Relaxed structures from a DFT study of CHNH adsorbed on Al-terminated θ-CuAl2(001)

They can include metastable forms and reference structures, such as a clean host or a free molecule. Learned potentials proposed many of the starting structures, and made any amorphous part.

A slab (Al64CCu24H2N), relaxed in rev-vdW-DF2 with the first 48 atoms held:
92
Lattice="12.0884 0 0 0 12.0884 0 0 0 22.5" pbc="T T F"
Al 3.979 0.957 6
Al 10.023 0.957 6
Al 0.957 2.065 6
Al 7.001 2.065 6
Al 5.088 3.979 6
Al 11.132 3.979 6
Al 2.065 5.088 6
Al 8.11 5.088 6
Al 3.979 7.001 6
Al 10.023 7.001 6
Al 0.957 8.11 6
Al 7.001 8.11 6
Al 5.088 10.023 6
Al 11.132 10.023 6
Al 2.065 11.132 6
Al 8.11 11.132 6
Cu 0 0 7.218
Cu 6.044 0 7.218
Cu 3.022 3.022 7.218
Cu 9.066 3.022 7.218
Cu 0 6.044 7.218
Cu 6.044 6.044 7.218
Cu 3.022 9.066 7.218
Cu 9.066 9.066 7.218
Al 2.065 0.957 8.435
Al 8.11 0.957 8.435
Al 5.088 2.065 8.435
Al 11.132 2.065 8.435
Al 0.957 3.979 8.435
Al 7.001 3.979 8.435
Al 3.979 5.088 8.435
Al 10.023 5.088 8.435
Al 2.065 7.001 8.435
Al 8.11 7.001 8.435
Al 5.088 8.11 8.435
Al 11.132 8.11 8.435
Al 0.957 10.023 8.435
Al 7.001 10.023 8.435
Al 3.979 11.132 8.435
Al 10.023 11.132 8.435
Cu 0 0 9.653
Cu 6.044 0 9.653
Cu 3.022 3.022 9.653
Cu 9.066 3.022 9.653
Cu 0 6.044 9.653
Cu 6.044 6.044 9.653
Cu 3.022 9.066 9.653
Cu 9.066 9.066 9.653
Al 3.962 0.945 10.812
Al 10.026 0.967 10.801
Al 6.984 2.076 10.81
Al 11.169 3.942 10.845
Al 5.088 3.958 10.818
Al 2.056 5.085 10.8
Al 8.107 5.104 10.823
Al 3.955 6.987 10.817
Al 10.007 7.003 10.823
Al 0.946 8.126 10.81
Al 6.983 8.127 10.806
Al 5.084 10.026 10.838
Al 11.152 10.023 10.818
Al 2.078 11.148 10.812
Al 8.124 11.156 10.817
Al 0.973 2.05 10.934
Cu 0.019 0.011 12.105
Cu 3.012 3.004 12.105
Cu 9.068 3.053 12.13
Cu 6.014 6.027 12.124
Cu 12.058 6.044 12.13
Cu 3.03 9.066 12.125
Cu 9.084 9.097 12.124
Cu 6.044 12.079 12.125
Al 8.117 0.958 13.113
Al 5.064 2.045 13.136
Al 6.923 3.911 13.092
Al 3.908 5.105 13.099
Al 9.896 5.215 13.063
Al 2.064 6.994 13.114
Al 8.053 7.057 13.14
Al 5.123 8.131 13.099
Al 11.2 8.189 13.092
Al 0.978 10.048 13.137
Al 6.977 9.985 13.099
Al 3.883 11.227 13.085
Al 10.006 11.202 13.099
Al 11.015 1.987 13.205
Al 1.039 4.098 13.206
Al 2.053 0.97 13.399
C 0.255 2.77 14.558
N 1.24 1.785 14.852
H 11.877 3.236 15.442
H 1.414 1.613 15.842

A slab (Al64CCu24H2N), relaxed in rev-vdW-DF2 with the first 48 atoms held:
92
Lattice="12.0884 0 0 0 12.0884 0 0 0 22.5" pbc="T T F"
Al 3.979 0.957 6
Al 10.023 0.957 6
Al 0.957 2.065 6
Al 7.001 2.065 6
Al 5.088 3.979 6
Al 11.132 3.979 6
Al 2.065 5.088 6
Al 8.11 5.088 6
Al 3.979 7.001 6
Al 10.023 7.001 6
Al 0.957 8.11 6
Al 7.001 8.11 6
Al 5.088 10.023 6
Al 11.132 10.023 6
Al 2.065 11.132 6
Al 8.11 11.132 6
Cu 0 0 7.218
Cu 6.044 0 7.218
Cu 3.022 3.022 7.218
Cu 9.066 3.022 7.218
Cu 0 6.044 7.218
Cu 6.044 6.044 7.218
Cu 3.022 9.066 7.218
Cu 9.066 9.066 7.218
Al 2.065 0.957 8.435
Al 8.11 0.957 8.435
Al 5.088 2.065 8.435
Al 11.132 2.065 8.435
Al 0.957 3.979 8.435
Al 7.001 3.979 8.435
Al 3.979 5.088 8.435
Al 10.023 5.088 8.435
Al 2.065 7.001 8.435
Al 8.11 7.001 8.435
Al 5.088 8.11 8.435
Al 11.132 8.11 8.435
Al 0.957 10.023 8.435
Al 7.001 10.023 8.435
Al 3.979 11.132 8.435
Al 10.023 11.132 8.435
Cu 0 0 9.653
Cu 6.044 0 9.653
Cu 3.022 3.022 9.653
Cu 9.066 3.022 9.653
Cu 0 6.044 9.653
Cu 6.044 6.044 9.653
Cu 3.022 9.066 9.653
Cu 9.066 9.066 9.653
Al 6.959 2.112 10.741
Al 3.971 0.947 10.82
Al 9.991 0.949 10.845
Al 0.918 2.048 10.794
Al 5.055 4.014 10.826
Al 11.124 3.953 10.781
Al 8.114 5.121 10.786
Al 10.026 6.976 10.792
Al 0.966 8.105 10.811
Al 7.013 8.134 10.776
Al 5.127 10.042 10.778
Al 11.139 10.013 10.787
Al 2.077 11.145 10.812
Al 2.068 5.085 10.869
Al 3.985 7.012 10.875
Al 8.123 11.119 10.853
Cu 9.02 3.069 12.059
Cu 0.025 5.957 12.149
Cu 9.1 9.024 12.084
Cu 6.119 0.032 12.156
Cu 2.931 3.029 12.159
Cu 6.026 6.153 12.161
Cu 3.122 9.065 12.15
Cu 12.015 12.071 12.165
Al 2.08 0.892 13.104
Al 5.038 2.14 13.103
Al 0.573 3.595 13.082
Al 6.926 4.059 13.084
Al 3.941 5.116 13.15
Al 10.018 5.067 13.14
Al 2.103 6.987 13.137
Al 8.17 6.959 13.111
Al 11.21 8.031 13.087
Al 5.54 8.566 13.082
Al 1.026 9.956 13.094
Al 3.991 11.181 13.115
Al 7.752 1.411 13.305
Al 10.653 1.711 13.429
Al 10.438 10.641 13.401
Al 7.533 10.473 13.51
N 9.122 0.844 14.548
C 9.051 11.42 14.611
H 9.043 1.256 15.487
H 9.104 11.071 15.656

A slab (Al64CCu24H2N), relaxed in rev-vdW-DF2 with the first 48 atoms held:
92
Lattice="12.0884 0 0 0 12.0884 0 0 0 22.5" pbc="T T F"
Al 3.979 0.957 6
Al 10.023 0.957 6
Al 0.957 2.065 6
Al 7.001 2.065 6
Al 5.088 3.979 6
Al 11.132 3.979 6
Al 2.065 5.088 6
Al 8.11 5.088 6
Al 3.979 7.001 6
Al 10.023 7.001 6
Al 0.957 8.11 6
Al 7.001 8.11 6
Al 5.088 10.023 6
Al 11.132 10.023 6
Al 2.065 11.132 6
Al 8.11 11.132 6
Cu 0 0 7.218
Cu 6.044 0 7.218
Cu 3.022 3.022 7.218
Cu 9.066 3.022 7.218
Cu 0 6.044 7.218
Cu 6.044 6.044 7.218
Cu 3.022 9.066 7.218
Cu 9.066 9.066 7.218
Al 2.065 0.957 8.435
Al 8.11 0.957 8.435
Al 5.088 2.065 8.435
Al 11.132 2.065 8.435
Al 0.957 3.979 8.435
Al 7.001 3.979 8.435
Al 3.979 5.088 8.435
Al 10.023 5.088 8.435
Al 2.065 7.001 8.435
Al 8.11 7.001 8.435
Al 5.088 8.11 8.435
Al 11.132 8.11 8.435
Al 0.957 10.023 8.435
Al 7.001 10.023 8.435
Al 3.979 11.132 8.435
Al 10.023 11.132 8.435
Cu 0 0 9.653
Cu 6.044 0 9.653
Cu 3.022 3.022 9.653
Cu 9.066 3.022 9.653
Cu 0 6.044 9.653
Cu 6.044 6.044 9.653
Cu 3.022 9.066 9.653
Cu 9.066 9.066 9.653
Al 10.009 0.927 10.787
Al 0.956 2.085 10.812
Al 6.995 2.088 10.79
Al 5.114 3.99 10.797
Al 11.129 3.984 10.802
Al 2.064 5.096 10.819
Al 3.964 6.974 10.805
Al 0.928 8.112 10.829
Al 7.002 8.115 10.785
Al 5.097 10.023 10.818
Al 11.134 10.02 10.825
Al 8.108 11.148 10.803
Al 2.089 11.159 10.811
Al 3.988 0.979 10.879
Al 8.112 5.071 10.893
Al 9.972 6.969 10.861
Cu 0.004 0.007 12.113
Cu 6.018 0.059 12.149
Cu 9.08 2.963 12.057
Cu 6.097 6.05 12.131
Cu 3.005 9.06 12.113
Cu 9.048 9.094 12.119
Cu 3.067 3.031 12.151
Cu 12.01 6.044 12.173
Al 2.087 0.939 13.117
Al 8.107 0.963 13.133
Al 11.165 2.06 13.091
Al 5.368 2.367 13.07
Al 0.951 3.941 13.106
Al 3.986 5.129 13.115
Al 2.088 6.95 13.097
Al 5.053 8.137 13.09
Al 11.154 8.193 13.104
Al 0.935 10.014 13.108
Al 6.926 10.071 13.092
Al 3.922 11.156 13.11
Al 9.989 11.199 13.106
Al 10.218 4.763 13.343
Al 7.747 7.443 13.377
Al 7.346 4.209 13.454
C 8.71 5.182 14.688
N 8.462 6.58 14.83
H 8.897 4.668 15.648
H 8.668 6.984 15.745

A slab (Al64CCu24H2N), relaxed in rev-vdW-DF2 with the first 48 atoms held:
92
Lattice="12.0884 0 0 0 12.0884 0 0 0 22.5" pbc="T T F"
Al 3.979 0.957 6
Al 10.023 0.957 6
Al 0.957 2.065 6
Al 7.001 2.065 6
Al 5.088 3.979 6
Al 11.132 3.979 6
Al 2.065 5.088 6
Al 8.11 5.088 6
Al 3.979 7.001 6
Al 10.023 7.001 6
Al 0.957 8.11 6
Al 7.001 8.11 6
Al 5.088 10.023 6
Al 11.132 10.023 6
Al 2.065 11.132 6
Al 8.11 11.132 6
Cu 0 0 7.218
Cu 6.044 0 7.218
Cu 3.022 3.022 7.218
Cu 9.066 3.022 7.218
Cu 0 6.044 7.218
Cu 6.044 6.044 7.218
Cu 3.022 9.066 7.218
Cu 9.066 9.066 7.218
Al 2.065 0.957 8.435
Al 8.11 0.957 8.435
Al 5.088 2.065 8.435
Al 11.132 2.065 8.435
Al 0.957 3.979 8.435
Al 7.001 3.979 8.435
Al 3.979 5.088 8.435
Al 10.023 5.088 8.435
Al 2.065 7.001 8.435
Al 8.11 7.001 8.435
Al 5.088 8.11 8.435
Al 11.132 8.11 8.435
Al 0.957 10.023 8.435
Al 7.001 10.023 8.435
Al 3.979 11.132 8.435
Al 10.023 11.132 8.435
Cu 0 0 9.653
Cu 6.044 0 9.653
Cu 3.022 3.022 9.653
Cu 9.066 3.022 9.653
Cu 0 6.044 9.653
Cu 6.044 6.044 9.653
Cu 3.022 9.066 9.653
Cu 9.066 9.066 9.653
Al 3.975 0.966 10.826
Al 10.034 0.982 10.824
Al 0.935 2.082 10.8
Al 6.999 2.081 10.817
Al 5.108 3.958 10.795
Al 2.048 5.073 10.787
Al 8.104 5.12 10.807
Al 3.921 7.003 10.807
Al 10.023 6.99 10.841
Al 0.945 8.119 10.763
Al 6.975 8.131 10.796
Al 5.11 10.043 10.815
Al 11.153 10.023 10.809
Al 2.087 11.168 10.79
Al 8.138 11.169 10.811
Al 11.151 3.988 10.89
Cu 6.06 0.028 12.12
Cu 12.076 0.018 12.103
Cu 3.02 3.028 12.117
Cu 9.041 3.042 12.111
Cu 5.941 6.06 12.144
Cu 3.064 9.14 12.104
Cu 9.06 9.085 12.104
Cu 0.038 6.047 12.247
Al 3.798 5.189 12.965
Al 5.182 8.242 13.05
Al 2.061 0.935 13.117
Al 8.148 0.945 13.111
Al 5.146 2.131 13.106
Al 6.977 4.006 13.123
Al 9.842 5.195 13.065
Al 8.015 7.059 13.135
Al 11.137 8.245 13.077
Al 0.97 10.118 13.125
Al 7.037 10.07 13.135
Al 3.966 11.231 13.104
Al 9.998 11.165 13.111
Al 11.053 2.023 13.175
Al 0.937 3.691 13.242
Al 1.796 7.486 13.244
C 1.131 5.454 14.077
N 2.535 6.025 14.213
H 0.524 5.73 14.953
H 2.834 6.109 15.191
